Relaxed structures from a DFT study of an adlayer of atomic Cl on Si-terminated NbSi2(10-12)

They can include metastable forms and reference structures, such as a clean host or a free molecule. Learned potentials proposed many of the starting structures, and made any amorphous part.

A slab (ClNb27Si60), relaxed in rev-vdW-DF2 with the first 45 atoms held:
88
Lattice="14.3393 0 0 -4.658 10.7008 0 0 0 22.5" pbc="T T F"
Si 10.837 1.617 6
Si 6.56 2.243 6.037
Si -0.275 5.184 6
Si 9.787 5.81 6.037
Si 2.952 8.751 6
Si -1.325 9.377 6.037
Si 13.782 0.504 6.487
Si 2.67 4.071 6.487
Si 5.897 7.638 6.487
Nb 8.364 0.541 6.881
Si 4.105 1.081 6.863
Nb 11.592 4.108 6.881
Si 7.332 4.648 6.863
Nb 0.479 7.674 6.881
Si 10.559 8.215 6.863
Nb 0.284 2.986 7.313
Nb 3.511 6.553 7.313
Nb 6.738 10.12 7.313
Nb 1.702 0.082 7.744
Nb 4.929 3.648 7.744
Nb 8.156 7.215 7.744
Si 9.119 3.031 7.763
Si -1.993 6.598 7.763
Si 1.234 10.165 7.763
Si 12.238 1.901 8.138
Si 1.126 5.468 8.138
Si 4.353 9.035 8.138
Si 6.803 2.023 8.588
Si 2.526 2.649 8.626
Si 10.03 5.59 8.588
Si 5.753 6.216 8.626
Si -1.082 9.157 8.588
Si 8.981 9.783 8.626
Si 9.748 0.911 9.076
Si -1.364 4.478 9.076
Si 1.863 8.045 9.076
Nb 4.331 0.947 9.47
Si 0.071 1.487 9.451
Nb 7.558 4.514 9.47
Si 3.298 5.054 9.451
Nb 10.785 8.081 9.47
Si 6.525 8.621 9.451
Nb 10.589 3.393 9.901
Nb -0.523 6.96 9.901
Nb 2.704 10.526 9.901
Nb 12.01 0.497 10.302
Si 5.085 3.428 10.319
Nb 0.893 4.062 10.306
Si 8.313 6.991 10.334
Nb 4.122 7.628 10.309
Si -2.783 10.569 10.325
Si 8.222 2.303 10.707
Si 11.45 5.87 10.705
Si 0.342 9.434 10.71
Si 12.827 3.073 11.171
Si 5.954 5.997 11.236
Si 1.726 6.643 11.182
Si 4.945 10.21 11.184
Si 2.73 2.434 11.25
Si 9.151 9.547 11.276
Si 5.716 1.336 11.705
Si 8.938 4.904 11.701
Si -2.185 8.432 11.753
Nb 0.294 1.411 12.02
Nb 3.54 4.951 12.033
Nb 6.747 8.521 12.031
Si 10.452 1.902 12.217
Si -0.618 5.446 12.177
Si 2.587 9.034 12.214
Nb 3.387 0.206 12.405
Nb 6.588 3.778 12.4
Nb 9.814 7.324 12.443
Si 12.231 0.242 12.933
Nb 7.968 0.893 12.866
Si 1.171 3.797 12.949
Nb 11.194 4.447 12.859
Si 4.389 7.362 12.949
Nb 0.089 8.019 12.87
Si -3.617 9.914 13.124
Si 4.196 2.64 13.209
Si 7.385 6.208 13.209
Si 12.825 2.616 13.577
Si 8.919 3.308 13.603
Si 1.712 6.168 13.581
Si -2.104 6.747 13.595
Si 4.909 9.729 13.581
Si 1.046 10.43 13.594
Cl 9.918 8.685 14.763

A slab (ClNb27Si60), relaxed in rev-vdW-DF2 with the first 45 atoms held:
88
Lattice="14.3393 0 0 -4.658 10.7008 0 0 0 22.5" pbc="T T F"
Si 10.837 1.617 6
Si 6.56 2.243 6.037
Si -0.275 5.184 6
Si 9.787 5.81 6.037
Si 2.952 8.751 6
Si -1.325 9.377 6.037
Si 13.782 0.504 6.487
Si 2.67 4.071 6.487
Si 5.897 7.638 6.487
Nb 8.364 0.541 6.881
Si 4.105 1.081 6.863
Nb 11.592 4.108 6.881
Si 7.332 4.648 6.863
Nb 0.479 7.674 6.881
Si 10.559 8.215 6.863
Nb 0.284 2.986 7.313
Nb 3.511 6.553 7.313
Nb 6.738 10.12 7.313
Nb 1.702 0.082 7.744
Nb 4.929 3.648 7.744
Nb 8.156 7.215 7.744
Si 9.119 3.031 7.763
Si -1.993 6.598 7.763
Si 1.234 10.165 7.763
Si 12.238 1.901 8.138
Si 1.126 5.468 8.138
Si 4.353 9.035 8.138
Si 6.803 2.023 8.588
Si 2.526 2.649 8.626
Si 10.03 5.59 8.588
Si 5.753 6.216 8.626
Si -1.082 9.157 8.588
Si 8.981 9.783 8.626
Si 9.748 0.911 9.076
Si -1.364 4.478 9.076
Si 1.863 8.045 9.076
Nb 4.331 0.947 9.47
Si 0.071 1.487 9.451
Nb 7.558 4.514 9.47
Si 3.298 5.054 9.451
Nb 10.785 8.081 9.47
Si 6.525 8.621 9.451
Nb 10.589 3.393 9.901
Nb -0.523 6.96 9.901
Nb 2.704 10.526 9.901
Nb 12.004 0.492 10.307
Si 5.082 3.429 10.316
Nb 0.891 4.058 10.31
Si 8.314 6.992 10.318
Nb 4.122 7.629 10.316
Si -2.807 10.553 10.319
Si 8.216 2.312 10.719
Si 11.445 5.871 10.711
Si 0.338 9.426 10.712
Si 2.731 2.436 11.23
Si 12.837 3.06 11.177
Si 1.725 6.629 11.19
Si 4.951 10.197 11.16
Si 5.952 6.004 11.256
Si 9.182 9.564 11.253
Si 5.72 1.337 11.713
Si 8.936 4.896 11.695
Si -2.185 8.459 11.712
Nb 0.314 1.377 12.034
Nb 3.539 4.948 12.033
Nb 6.769 8.513 12.029
Si 10.444 1.895 12.191
Si -0.658 5.447 12.21
Si 2.588 9.033 12.217
Nb 3.328 0.22 12.409
Nb 6.576 3.779 12.397
Nb 9.805 7.335 12.407
Nb 0.067 7.968 12.849
Si 12.269 0.229 12.938
Nb 7.979 0.883 12.893
Nb 11.184 4.435 12.856
Si 1.17 3.759 12.951
Si 4.389 7.352 12.96
Si 4.147 2.662 13.21
Si 7.439 6.2 13.201
Si -3.683 9.769 13.208
Si 4.995 9.754 13.543
Si 0.921 10.309 13.524
Si 12.814 2.598 13.575
Si 8.908 3.335 13.601
Si 1.649 6.097 13.582
Si -2.205 6.846 13.598
Cl 6.686 0.568 15.159

A slab (ClNb27Si60), relaxed in rev-vdW-DF2 with the first 45 atoms held:
88
Lattice="14.3393 0 0 -4.658 10.7008 0 0 0 22.5" pbc="T T F"
Si 10.837 1.617 6
Si 6.56 2.243 6.037
Si -0.275 5.184 6
Si 9.787 5.81 6.037
Si 2.952 8.751 6
Si -1.325 9.377 6.037
Si 13.782 0.504 6.487
Si 2.67 4.071 6.487
Si 5.897 7.638 6.487
Nb 8.364 0.541 6.881
Si 4.105 1.081 6.863
Nb 11.592 4.108 6.881
Si 7.332 4.648 6.863
Nb 0.479 7.674 6.881
Si 10.559 8.215 6.863
Nb 0.284 2.986 7.313
Nb 3.511 6.553 7.313
Nb 6.738 10.12 7.313
Nb 1.702 0.082 7.744
Nb 4.929 3.648 7.744
Nb 8.156 7.215 7.744
Si 9.119 3.031 7.763
Si -1.993 6.598 7.763
Si 1.234 10.165 7.763
Si 12.238 1.901 8.138
Si 1.126 5.468 8.138
Si 4.353 9.035 8.138
Si 6.803 2.023 8.588
Si 2.526 2.649 8.626
Si 10.03 5.59 8.588
Si 5.753 6.216 8.626
Si -1.082 9.157 8.588
Si 8.981 9.783 8.626
Si 9.748 0.911 9.076
Si -1.364 4.478 9.076
Si 1.863 8.045 9.076
Nb 4.331 0.947 9.47
Si 0.071 1.487 9.451
Nb 7.558 4.514 9.47
Si 3.298 5.054 9.451
Nb 10.785 8.081 9.47
Si 6.525 8.621 9.451
Nb 10.589 3.393 9.901
Nb -0.523 6.96 9.901
Nb 2.704 10.526 9.901
Nb 12.003 0.495 10.306
Si 5.092 3.424 10.324
Si 8.302 6.985 10.321
Nb 4.122 7.628 10.308
Si -2.813 10.55 10.321
Nb 0.903 4.068 10.377
Si 8.217 2.304 10.714
Si 11.419 5.876 10.713
Si 0.331 9.444 10.714
Si 2.791 2.398 11.141
Si 12.853 3.091 11.217
Si 5.964 5.996 11.249
Si 1.756 6.715 11.205
Si 9.175 9.559 11.24
Si 4.952 10.199 11.174
Si 5.713 1.322 11.692
Si 8.921 4.892 11.717
Si -2.193 8.464 11.714
Nb 0.299 1.361 12.04
Nb 3.545 4.942 12.028
Nb 6.763 8.513 12.031
Si 10.458 1.899 12.205
Si -0.756 5.468 12.158
Si 2.576 9.038 12.194
Nb 3.341 0.208 12.405
Nb 6.571 3.768 12.418
Nb 9.789 7.34 12.404
Si 12.257 0.195 12.943
Nb 7.961 0.88 12.869
Nb 11.169 4.445 12.877
Si 4.427 7.324 12.948
Nb 0.057 8.034 12.884
Si 1.566 3.378 13.095
Si 4.161 2.635 13.233
Si 7.412 6.195 13.227
Si -3.711 9.755 13.21
Si 1.363 5.691 13.336
Si 12.711 2.52 13.59
Si 8.898 3.286 13.604
Si -2.252 6.871 13.596
Si 4.938 9.732 13.562
Si 1.02 10.449 13.588
Cl 1.187 7.048 15.085

A slab (ClNb27Si60), relaxed in rev-vdW-DF2 with the first 45 atoms held:
88
Lattice="14.3393 0 0 -4.658 10.7008 0 0 0 22.5" pbc="T T F"
Si 10.837 1.617 6
Si 6.56 2.243 6.037
Si -0.275 5.184 6
Si 9.787 5.81 6.037
Si 2.952 8.751 6
Si -1.325 9.377 6.037
Si 13.782 0.504 6.487
Si 2.67 4.071 6.487
Si 5.897 7.638 6.487
Nb 8.364 0.541 6.881
Si 4.105 1.081 6.863
Nb 11.592 4.108 6.881
Si 7.332 4.648 6.863
Nb 0.479 7.674 6.881
Si 10.559 8.215 6.863
Nb 0.284 2.986 7.313
Nb 3.511 6.553 7.313
Nb 6.738 10.12 7.313
Nb 1.702 0.082 7.744
Nb 4.929 3.648 7.744
Nb 8.156 7.215 7.744
Si 9.119 3.031 7.763
Si -1.993 6.598 7.763
Si 1.234 10.165 7.763
Si 12.238 1.901 8.138
Si 1.126 5.468 8.138
Si 4.353 9.035 8.138
Si 6.803 2.023 8.588
Si 2.526 2.649 8.626
Si 10.03 5.59 8.588
Si 5.753 6.216 8.626
Si -1.082 9.157 8.588
Si 8.981 9.783 8.626
Si 9.748 0.911 9.076
Si -1.364 4.478 9.076
Si 1.863 8.045 9.076
Nb 4.331 0.947 9.47
Si 0.071 1.487 9.451
Nb 7.558 4.514 9.47
Si 3.298 5.054 9.451
Nb 10.785 8.081 9.47
Si 6.525 8.621 9.451
Nb 10.589 3.393 9.901
Nb -0.523 6.96 9.901
Nb 2.704 10.526 9.901
Nb 12.005 0.49 10.308
Si 5.102 3.435 10.34
Nb 0.882 4.065 10.303
Si 8.31 6.984 10.323
Nb 4.122 7.624 10.305
Si -2.803 10.553 10.324
Si 8.215 2.309 10.726
Si 11.445 5.871 10.71
Si 0.336 9.437 10.71
Si 2.678 2.404 11.178
Si 12.835 3.065 11.175
Si 1.713 6.639 11.178
Si 4.949 10.197 11.176
Si 5.946 5.979 11.271
Si 9.18 9.561 11.259
Si 5.713 1.327 11.722
Si 8.927 4.87 11.721
Si -2.174 8.455 11.71
Nb 0.307 1.381 12.035
Nb 3.511 4.941 12.012
Nb 6.766 8.511 12.034
Si 10.472 1.892 12.208
Si -0.647 5.46 12.213
Si 2.581 9.022 12.204
Nb 3.357 0.206 12.412
Nb 9.814 7.332 12.407
Nb 6.577 3.763 12.491
Si 12.261 0.23 12.944
Nb 7.98 0.864 12.865
Si 1.164 3.779 12.944
Nb 11.198 4.449 12.861
Si 4.383 7.312 12.949
Nb 0.081 8.016 12.863
Si 4.152 2.663 13.188
Si 7.464 6.227 13.201
Si -3.663 9.769 13.204
Si 12.829 2.609 13.57
Si 8.968 3.266 13.616
Si 1.682 6.153 13.571
Si -2.189 6.855 13.6
Si 4.923 9.697 13.565
Si 1.046 10.389 13.6
Cl 5.525 3.187 14.912

A slab (ClNb27Si60), relaxed in rev-vdW-DF2 with the first 45 atoms held:
88
Lattice="14.3393 0 0 -4.658 10.7008 0 0 0 22.5" pbc="T T F"
Si 10.837 1.617 6
Si 6.56 2.243 6.037
Si -0.275 5.184 6
Si 9.787 5.81 6.037
Si 2.952 8.751 6
Si -1.325 9.377 6.037
Si 13.782 0.504 6.487
Si 2.67 4.071 6.487
Si 5.897 7.638 6.487
Nb 8.364 0.541 6.881
Si 4.105 1.081 6.863
Nb 11.592 4.108 6.881
Si 7.332 4.648 6.863
Nb 0.479 7.674 6.881
Si 10.559 8.215 6.863
Nb 0.284 2.986 7.313
Nb 3.511 6.553 7.313
Nb 6.738 10.12 7.313
Nb 1.702 0.082 7.744
Nb 4.929 3.648 7.744
Nb 8.156 7.215 7.744
Si 9.119 3.031 7.763
Si -1.993 6.598 7.763
Si 1.234 10.165 7.763
Si 12.238 1.901 8.138
Si 1.126 5.468 8.138
Si 4.353 9.035 8.138
Si 6.803 2.023 8.588
Si 2.526 2.649 8.626
Si 10.03 5.59 8.588
Si 5.753 6.216 8.626
Si -1.082 9.157 8.588
Si 8.981 9.783 8.626
Si 9.748 0.911 9.076
Si -1.364 4.478 9.076
Si 1.863 8.045 9.076
Nb 4.331 0.947 9.47
Si 0.071 1.487 9.451
Nb 7.558 4.514 9.47
Si 3.298 5.054 9.451
Nb 10.785 8.081 9.47
Si 6.525 8.621 9.451
Nb 10.589 3.393 9.901
Nb -0.523 6.96 9.901
Nb 2.704 10.526 9.901
Nb 12.006 0.495 10.311
Si 5.092 3.441 10.321
Nb 0.895 4.068 10.315
Si 8.313 6.993 10.324
Nb 4.12 7.628 10.314
Si -2.797 10.559 10.323
Si 8.225 2.302 10.715
Si 11.448 5.87 10.708
Si 0.343 9.416 10.737
Si 12.835 3.07 11.184
Si 1.721 6.653 11.183
Si 4.943 10.201 11.186
Si 2.718 2.435 11.257
Si 5.96 6.012 11.264
Si 9.18 9.567 11.259
Si 5.739 1.364 11.639
Si 8.938 4.9 11.709
Si -2.143 8.458 11.715
Nb 0.308 1.383 12.036
Nb 3.544 4.953 12.024
Nb 6.768 8.525 12.038
Si 10.456 1.904 12.219
Si -0.653 5.472 12.214
Si 2.544 9.067 12.21
Nb 3.387 0.224 12.393
Nb 6.59 3.79 12.409
Nb 9.83 7.34 12.401
Si 12.261 0.228 12.947
Nb 7.96 0.9 12.881
Nb 11.195 4.455 12.864
Si 4.347 7.397 12.95
Si 1.164 3.756 12.951
Nb 0.103 8.033 12.963
Si 4.231 2.629 13.192
Si 7.438 6.214 13.214
Si -3.655 9.776 13.195
Si 12.805 2.598 13.58
Si 8.92 3.308 13.609
Si 1.711 6.094 13.552
Si -2.207 6.847 13.609
Si 4.969 9.777 13.587
Si 1.013 10.535 13.682
Cl 0.62 9.03 15.349

A slab (Cl4Nb27Si60), relaxed in rev-vdW-DF2 with the first 45 atoms held:
91
Lattice="14.3393 0 0 -4.658 10.7008 0 0 0 22.5" pbc="T T F"
Si 10.837 1.617 6
Si 6.56 2.243 6.037
Si -0.275 5.184 6
Si 9.787 5.81 6.037
Si 2.952 8.751 6
Si -1.325 9.377 6.037
Si 13.782 0.504 6.487
Si 2.67 4.071 6.487
Si 5.897 7.638 6.487
Nb 8.364 0.541 6.881
Si 4.105 1.081 6.863
Nb 11.592 4.108 6.881
Si 7.332 4.648 6.863
Nb 0.479 7.674 6.881
Si 10.559 8.215 6.863
Nb 0.284 2.986 7.313
Nb 3.511 6.553 7.313
Nb 6.738 10.12 7.313
Nb 1.702 0.082 7.744
Nb 4.929 3.648 7.744
Nb 8.156 7.215 7.744
Si 9.119 3.031 7.763
Si -1.993 6.598 7.763
Si 1.234 10.165 7.763
Si 12.238 1.901 8.138
Si 1.126 5.468 8.138
Si 4.353 9.035 8.138
Si 6.803 2.023 8.588
Si 2.526 2.649 8.626
Si 10.03 5.59 8.588
Si 5.753 6.216 8.626
Si -1.082 9.157 8.588
Si 8.981 9.783 8.626
Si 9.748 0.911 9.076
Si -1.364 4.478 9.076
Si 1.863 8.045 9.076
Nb 4.331 0.947 9.47
Si 0.071 1.487 9.451
Nb 7.558 4.514 9.47
Si 3.298 5.054 9.451
Nb 10.785 8.081 9.47
Si 6.525 8.621 9.451
Nb 10.589 3.393 9.901
Nb -0.523 6.96 9.901
Nb 2.704 10.526 9.901
Nb 12.004 0.494 10.308
Si 5.084 3.423 10.314
Nb 0.892 4.061 10.312
Si 8.318 7.007 10.308
Nb 4.122 7.63 10.304
Si -2.802 10.559 10.301
Si 8.22 2.295 10.708
Si 11.453 5.862 10.713
Si 0.332 9.431 10.713
Si 2.735 2.441 11.209
Si 12.844 3.059 11.158
Si 5.926 5.995 11.248
Si 1.72 6.626 11.161
Si 9.192 9.581 11.227
Si 4.946 10.196 11.157
Si 5.706 1.357 11.712
Si 8.947 4.893 11.737
Si -2.167 8.488 11.713
Nb 0.328 1.374 12.024
Nb 3.533 4.946 12.019
Nb 6.758 8.536 12.015
Si 10.485 1.854 12.166
Si -0.65 5.437 12.185
Si 2.552 9.009 12.19
Nb 3.322 0.235 12.384
Nb 6.559 3.786 12.41
Nb 9.808 7.364 12.383
Nb 7.953 0.829 12.865
Nb 11.203 4.397 12.871
Si 4.336 7.346 12.946
Nb 0.078 7.967 12.873
Si 12.309 0.188 12.959
Si 1.188 3.752 12.96
Si 7.465 6.339 13.121
Si 4.091 2.663 13.223
Si -3.738 9.788 13.22
Si 12.85 2.543 13.537
Si 8.878 3.12 13.47
Si 1.714 6.104 13.54
Si -2.279 6.746 13.505
Si 4.941 9.681 13.541
Si 0.923 10.32 13.511
Cl 6.569 5.12 14.743
Cl 6.665 0.571 15.159
Cl 9.903 4.055 15.157
Cl -1.203 7.665 15.172

A slab (Cl4Nb27Si60), relaxed in rev-vdW-DF2 with the first 45 atoms held:
91
Lattice="14.3393 0 0 -4.658 10.7008 0 0 0 22.5" pbc="T T F"
Si 10.837 1.617 6
Si 6.56 2.243 6.037
Si -0.275 5.184 6
Si 9.787 5.81 6.037
Si 2.952 8.751 6
Si -1.325 9.377 6.037
Si 13.782 0.504 6.487
Si 2.67 4.071 6.487
Si 5.897 7.638 6.487
Nb 8.364 0.541 6.881
Si 4.105 1.081 6.863
Nb 11.592 4.108 6.881
Si 7.332 4.648 6.863
Nb 0.479 7.674 6.881
Si 10.559 8.215 6.863
Nb 0.284 2.986 7.313
Nb 3.511 6.553 7.313
Nb 6.738 10.12 7.313
Nb 1.702 0.082 7.744
Nb 4.929 3.648 7.744
Nb 8.156 7.215 7.744
Si 9.119 3.031 7.763
Si -1.993 6.598 7.763
Si 1.234 10.165 7.763
Si 12.238 1.901 8.138
Si 1.126 5.468 8.138
Si 4.353 9.035 8.138
Si 6.803 2.023 8.588
Si 2.526 2.649 8.626
Si 10.03 5.59 8.588
Si 5.753 6.216 8.626
Si -1.082 9.157 8.588
Si 8.981 9.783 8.626
Si 9.748 0.911 9.076
Si -1.364 4.478 9.076
Si 1.863 8.045 9.076
Nb 4.331 0.947 9.47
Si 0.071 1.487 9.451
Nb 7.558 4.514 9.47
Si 3.298 5.054 9.451
Nb 10.785 8.081 9.47
Si 6.525 8.621 9.451
Nb 10.589 3.393 9.901
Nb -0.523 6.96 9.901
Nb 2.704 10.526 9.901
Nb 12.009 0.498 10.302
Si 5.087 3.44 10.31
Nb 0.893 4.063 10.293
Si 8.318 6.995 10.314
Nb 4.121 7.63 10.308
Si -2.784 10.561 10.33
Si 8.227 2.295 10.711
Si 11.442 5.877 10.708
Si 0.341 9.425 10.703
Si 12.824 3.067 11.149
Si 2.7 2.418 11.249
Si 5.962 6.012 11.218
Si 1.723 6.634 11.172
Si 4.955 10.203 11.161
Si 9.151 9.553 11.255
Si 5.725 1.323 11.742
Si 8.958 4.925 11.701
Si -2.188 8.442 11.741
Nb 0.28 1.4 12.005
Nb 3.526 4.969 12.014
Nb 6.762 8.512 12.019
Si -0.659 5.43 12.149
Si 10.459 1.889 12.199
Si 2.619 8.997 12.184
Nb 3.361 0.209 12.449
Nb 6.586 3.802 12.378
Nb 9.805 7.342 12.407
Nb 0.066 7.958 12.838
Si 12.236 0.238 12.94
Nb 7.982 0.843 12.877
Si 1.124 3.788 12.93
Nb 11.202 4.441 12.882
Si 4.416 7.33 12.964
Si 4.241 2.781 13.122
Si -3.646 9.898 13.125
Si 7.346 6.226 13.219
Si 12.887 2.629 13.544
Si 8.831 3.2 13.514
Si 4.971 9.689 13.544
Si 1.015 10.243 13.488
Si 1.662 6.108 13.584
Si -2.114 6.775 13.589
Cl 3.381 1.571 14.76
Cl 9.885 8.674 14.766
Cl 6.706 0.48 15.172
Cl 9.901 4.167 15.162

A slab (Cl4Nb27Si60), relaxed in rev-vdW-DF2 with the first 45 atoms held:
91
Lattice="14.3393 0 0 -4.658 10.7008 0 0 0 22.5" pbc="T T F"
Si 10.837 1.617 6
Si 6.56 2.243 6.037
Si -0.275 5.184 6
Si 9.787 5.81 6.037
Si 2.952 8.751 6
Si -1.325 9.377 6.037
Si 13.782 0.504 6.487
Si 2.67 4.071 6.487
Si 5.897 7.638 6.487
Nb 8.364 0.541 6.881
Si 4.105 1.081 6.863
Nb 11.592 4.108 6.881
Si 7.332 4.648 6.863
Nb 0.479 7.674 6.881
Si 10.559 8.215 6.863
Nb 0.284 2.986 7.313
Nb 3.511 6.553 7.313
Nb 6.738 10.12 7.313
Nb 1.702 0.082 7.744
Nb 4.929 3.648 7.744
Nb 8.156 7.215 7.744
Si 9.119 3.031 7.763
Si -1.993 6.598 7.763
Si 1.234 10.165 7.763
Si 12.238 1.901 8.138
Si 1.126 5.468 8.138
Si 4.353 9.035 8.138
Si 6.803 2.023 8.588
Si 2.526 2.649 8.626
Si 10.03 5.59 8.588
Si 5.753 6.216 8.626
Si -1.082 9.157 8.588
Si 8.981 9.783 8.626
Si 9.748 0.911 9.076
Si -1.364 4.478 9.076
Si 1.863 8.045 9.076
Nb 4.331 0.947 9.47
Si 0.071 1.487 9.451
Nb 7.558 4.514 9.47
Si 3.298 5.054 9.451
Nb 10.785 8.081 9.47
Si 6.525 8.621 9.451
Nb 10.589 3.393 9.901
Nb -0.523 6.96 9.901
Nb 2.704 10.526 9.901
Nb 12.005 0.496 10.306
Si 5.09 3.437 10.326
Nb 0.893 4.063 10.294
Si 8.328 7.012 10.31
Nb 4.123 7.63 10.297
Si -2.797 10.555 10.319
Si 8.227 2.293 10.709
Si 11.448 5.878 10.71
Si 0.336 9.428 10.698
Si 12.839 3.063 11.15
Si 2.699 2.414 11.234
Si 1.713 6.633 11.175
Si 9.184 9.569 11.235
Si 4.951 10.2 11.153
Si 5.921 5.991 11.252
Si 5.714 1.325 11.737
Si 8.963 4.895 11.728
Si -2.181 8.482 11.704
Nb 0.303 1.373 12.019
Nb 3.501 4.971 12.004
Nb 6.755 8.533 12.008
Si 10.505 1.869 12.174
Si -0.675 5.45 12.184
Si 2.597 9.002 12.187
Nb 3.333 0.213 12.435
Nb 6.586 3.786 12.426
Nb 9.827 7.352 12.388
Nb 0.058 7.962 12.831
Nb 7.973 0.833 12.867
Si 1.11 3.798 12.924
Nb 11.217 4.441 12.879
Si 4.349 7.352 12.946
Si 12.294 0.224 12.954
Si 4.21 2.784 13.119
Si 7.472 6.341 13.117
Si -3.73 9.767 13.221
Si 12.899 2.621 13.541
Si 8.904 3.129 13.473
Si 4.986 9.71 13.546
Si 0.988 10.251 13.49
Si 1.654 6.118 13.587
Si -2.193 6.883 13.598
Cl 3.339 1.581 14.75
Cl 6.603 5.128 14.752
Cl 6.683 0.517 15.158
Cl 9.916 4.089 15.156

A slab (Cl4Nb27Si60), relaxed in rev-vdW-DF2 with the first 45 atoms held:
91
Lattice="14.3393 0 0 -4.658 10.7008 0 0 0 22.5" pbc="T T F"
Si 10.837 1.617 6
Si 6.56 2.243 6.037
Si -0.275 5.184 6
Si 9.787 5.81 6.037
Si 2.952 8.751 6
Si -1.325 9.377 6.037
Si 13.782 0.504 6.487
Si 2.67 4.071 6.487
Si 5.897 7.638 6.487
Nb 8.364 0.541 6.881
Si 4.105 1.081 6.863
Nb 11.592 4.108 6.881
Si 7.332 4.648 6.863
Nb 0.479 7.674 6.881
Si 10.559 8.215 6.863
Nb 0.284 2.986 7.313
Nb 3.511 6.553 7.313
Nb 6.738 10.12 7.313
Nb 1.702 0.082 7.744
Nb 4.929 3.648 7.744
Nb 8.156 7.215 7.744
Si 9.119 3.031 7.763
Si -1.993 6.598 7.763
Si 1.234 10.165 7.763
Si 12.238 1.901 8.138
Si 1.126 5.468 8.138
Si 4.353 9.035 8.138
Si 6.803 2.023 8.588
Si 2.526 2.649 8.626
Si 10.03 5.59 8.588
Si 5.753 6.216 8.626
Si -1.082 9.157 8.588
Si 8.981 9.783 8.626
Si 9.748 0.911 9.076
Si -1.364 4.478 9.076
Si 1.863 8.045 9.076
Nb 4.331 0.947 9.47
Si 0.071 1.487 9.451
Nb 7.558 4.514 9.47
Si 3.298 5.054 9.451
Nb 10.785 8.081 9.47
Si 6.525 8.621 9.451
Nb 10.589 3.393 9.901
Nb -0.523 6.96 9.901
Nb 2.704 10.526 9.901
Nb 12.006 0.496 10.293
Si 5.1 3.442 10.33
Nb 0.895 4.063 10.294
Si 8.335 6.997 10.33
Nb 4.126 7.63 10.299
Si -2.787 10.56 10.334
Si 8.223 2.309 10.707
Si 11.449 5.868 10.7
Si 0.342 9.425 10.702
Si 4.945 10.206 11.147
Si 2.702 2.419 11.243
Si 12.828 3.078 11.164
Si 1.717 6.646 11.179
Si 5.927 5.987 11.264
Si 9.157 9.546 11.258
Si 5.737 1.327 11.729
Si 8.945 4.88 11.729
Si -2.178 8.442 11.743
Nb 0.278 1.402 12.005
Nb 3.506 4.973 12.004
Nb 6.74 8.533 12.004
Si 10.474 1.869 12.151
Si -0.635 5.44 12.17
Si 2.616 9.013 12.196
Nb 3.364 0.215 12.447
Nb 6.61 3.774 12.426
Nb 9.836 7.329 12.442
Nb 0.077 7.968 12.846
Si 12.245 0.243 12.926
Nb 7.996 0.877 12.879
Si 1.12 3.785 12.937
Nb 11.198 4.436 12.854
Si 4.363 7.364 12.946
Si 4.235 2.788 13.123
Si 7.489 6.336 13.128
Si -3.638 9.908 13.129
Si 5.026 9.77 13.544
Si 1.015 10.26 13.496
Si 12.831 2.608 13.579
Si 9.026 3.215 13.582
Si 1.653 6.103 13.589
Si -2.106 6.757 13.592
Cl 3.379 1.591 14.762
Cl 6.705 5.112 14.779
Cl 9.917 8.696 14.782
Cl 6.701 0.541 15.161

A slab (Cl6Nb27Si60), relaxed in rev-vdW-DF2 with the first 45 atoms held:
93
Lattice="14.3393 0 0 -4.658 10.7008 0 0 0 22.5" pbc="T T F"
Si 10.837 1.617 6
Si 6.56 2.243 6.037
Si -0.275 5.184 6
Si 9.787 5.81 6.037
Si 2.952 8.751 6
Si -1.325 9.377 6.037
Si 13.782 0.504 6.487
Si 2.67 4.071 6.487
Si 5.897 7.638 6.487
Nb 8.364 0.541 6.881
Si 4.105 1.081 6.863
Nb 11.592 4.108 6.881
Si 7.332 4.648 6.863
Nb 0.479 7.674 6.881
Si 10.559 8.215 6.863
Nb 0.284 2.986 7.313
Nb 3.511 6.553 7.313
Nb 6.738 10.12 7.313
Nb 1.702 0.082 7.744
Nb 4.929 3.648 7.744
Nb 8.156 7.215 7.744
Si 9.119 3.031 7.763
Si -1.993 6.598 7.763
Si 1.234 10.165 7.763
Si 12.238 1.901 8.138
Si 1.126 5.468 8.138
Si 4.353 9.035 8.138
Si 6.803 2.023 8.588
Si 2.526 2.649 8.626
Si 10.03 5.59 8.588
Si 5.753 6.216 8.626
Si -1.082 9.157 8.588
Si 8.981 9.783 8.626
Si 9.748 0.911 9.076
Si -1.364 4.478 9.076
Si 1.863 8.045 9.076
Nb 4.331 0.947 9.47
Si 0.071 1.487 9.451
Nb 7.558 4.514 9.47
Si 3.298 5.054 9.451
Nb 10.785 8.081 9.47
Si 6.525 8.621 9.451
Nb 10.589 3.393 9.901
Nb -0.523 6.96 9.901
Nb 2.704 10.526 9.901
Nb 12.007 0.496 10.294
Si 5.098 3.437 10.318
Nb 0.894 4.063 10.294
Si 8.325 7.004 10.318
Nb 4.122 7.63 10.294
Si -2.787 10.571 10.318
Si 8.226 2.295 10.706
Si 11.452 5.862 10.706
Si 0.34 9.429 10.706
Si 2.696 2.423 11.237
Si 12.832 3.069 11.152
Si 5.923 5.99 11.237
Si 1.72 6.636 11.151
Si 9.151 9.557 11.237
Si 4.947 10.203 11.152
Si 5.733 1.331 11.727
Si 8.96 4.897 11.727
Si -2.152 8.464 11.727
Nb 0.286 1.397 11.995
Nb 3.513 4.965 11.995
Nb 6.74 8.531 11.995
Si 10.485 1.856 12.167
Si -0.627 5.423 12.168
Si 2.599 8.989 12.168
Nb 3.358 0.225 12.421
Nb 6.585 3.792 12.421
Nb 9.812 7.359 12.421
Si 12.241 0.212 12.941
Nb 7.979 0.827 12.863
Si 1.129 3.779 12.94
Nb 11.206 4.395 12.864
Si 4.356 7.346 12.941
Nb 0.094 7.962 12.863
Si 4.228 2.775 13.114
Si 7.456 6.342 13.114
Si -3.656 9.909 13.114
Si 12.861 2.555 13.547
Si 8.899 3.123 13.478
Si 1.75 6.123 13.547
Si -2.213 6.691 13.478
Si 4.976 9.688 13.547
Si 1.014 10.258 13.478
Cl 3.382 1.571 14.758
Cl 6.61 5.138 14.758
Cl 9.838 8.705 14.759
Cl 6.691 0.504 15.16
Cl 9.919 4.07 15.161
Cl -1.194 7.637 15.16
